Relaxed structures: R-3c Ti2O3(01-12) on P-6m2 WC(11-20)

1 cell of Ti2O3(01-12) on 2 of WC(11-20), with [2-1-10] along [1-100]; the film is strained by +4.0% and −1.1% in the plane and −1.6% along its normal. The learned potential PET-MAD placed the film on the substrate, for up to three pairs of terminations. DFT then relaxed up to 6 Å on each side of the interface, with the rest of the substrate held and the rest of the film rigid, and the same atoms of each slab alone.

The interface (16 C, 24 O, 16 Ti and 16 W atoms), relaxed in r2SCAN+rVV10:
72
Lattice="0 5.0315 0 -5.6658 0 0 0 0 38.4" pbc="T T F"
C -4.248 0.961 6.737
C -1.415 0.961 6.737
W -2.833 2.423 6.705
W 0 2.423 6.705
W -5.665 0.006 8.001
W -2.832 0.006 8.001
C -4.25 3.365 8.033
C -1.417 3.365 8.033
C -4.251 0.836 9.502
C -1.418 0.836 9.502
W -2.833 2.526 9.502
W 0 2.526 9.502
W -5.665 0 10.947
W -2.832 0 10.947
C -4.252 3.351 10.952
C -1.419 3.351 10.952
C -4.249 0.845 12.388
C -1.418 0.844 12.395
W -2.833 2.518 12.411
W -0.001 2.516 12.412
W -2.834 0.001 13.833
W 0 5.027 13.829
C -4.253 3.35 13.864
C -1.417 3.352 13.871
C -4.249 0.846 15.253
C -1.42 0.824 15.318
W -2.825 2.531 15.348
W -0.005 2.525 15.35
W -2.847 0.016 16.686
C -4.237 3.42 16.699
W -5.634 4.982 16.677
C -1.445 3.454 16.802
Ti -4.287 1.994 18.21
O -2.602 0.851 18.553
O -5.408 0.234 18.676
Ti -1.474 4.213 18.859
O -0.361 2.683 19.608
O -3.24 3.248 19.594
Ti -2.005 1.667 20.239
Ti -4.813 4.232 20.303
O -1.085 5.008 20.836
O -3.837 0.807 20.881
O -2.059 2.473 22.105
O -4.883 3.398 22.12
Ti -3.94 1.654 22.571
Ti -1.127 4.196 22.591
O -2.778 0.085 23.317
O -5.614 0.746 23.28
Ti -1.621 1.63 23.942
Ti -4.459 4.224 23.954
O -3.507 2.484 24.416
O -0.677 3.398 24.41
O -1.675 0.887 25.787
O -4.503 5.006 25.791
Ti -0.719 4.179 26.247
Ti -3.558 1.743 26.26
O -5.256 2.591 26.927
O -2.396 3.296 26.933
Ti -1.253 1.68 27.585
Ti -4.085 4.196 27.576
O -3.124 0.895 28.073
O -0.291 4.995 28.076
O -1.244 2.481 29.392
O -4.081 3.404 29.389
Ti -3.093 1.7 29.997
Ti -0.261 4.188 29.997
O -1.887 0.113 30.669
O -4.718 0.744 30.675
Ti -0.666 1.905 31.178
Ti -3.498 3.985 31.173
O -2.406 2.51 31.741
O -5.239 3.381 31.74

The strained slab of R-3c Ti2O3(01-12) alone (24 O and 16 Ti atoms), relaxed in r2SCAN+rVV10:
40
Lattice="0 5.0315 0 -5.6658 0 0 0 0 26.88" pbc="T T F"
O -5.404 0.001 6.819
O -2.571 0.806 6.818
Ti -4.329 1.504 7.346
Ti -1.497 4.333 7.346
O -0.363 2.592 7.839
O -3.195 3.245 7.839
Ti -2.043 1.691 8.571
Ti -4.877 4.144 8.574
O -3.887 0.839 9.125
O -1.054 4.998 9.125
O -2.043 2.463 10.45
O -4.875 3.371 10.451
Ti -3.921 1.667 10.944
Ti -1.09 4.166 10.941
O -2.772 0.068 11.607
O -5.602 0.733 11.607
Ti -1.613 1.615 12.277
Ti -4.451 4.209 12.288
O -0.669 3.383 12.745
O -3.499 2.469 12.751
O -1.667 0.872 14.122
O -4.495 4.991 14.126
Ti -3.55 1.728 14.594
Ti -0.711 4.164 14.581
O -5.248 2.576 15.261
O -2.388 3.281 15.268
Ti -1.245 1.665 15.919
Ti -4.077 4.181 15.91
O -3.116 0.88 16.408
O -0.283 4.98 16.411
O -1.236 2.466 17.727
O -4.073 3.389 17.723
Ti -3.085 1.685 18.331
Ti -0.253 4.173 18.332
O -1.879 0.098 19.004
O -4.71 0.729 19.01
Ti -0.658 1.89 19.513
Ti -3.489 3.97 19.507
O -2.398 2.495 20.076
O -5.231 3.366 20.074
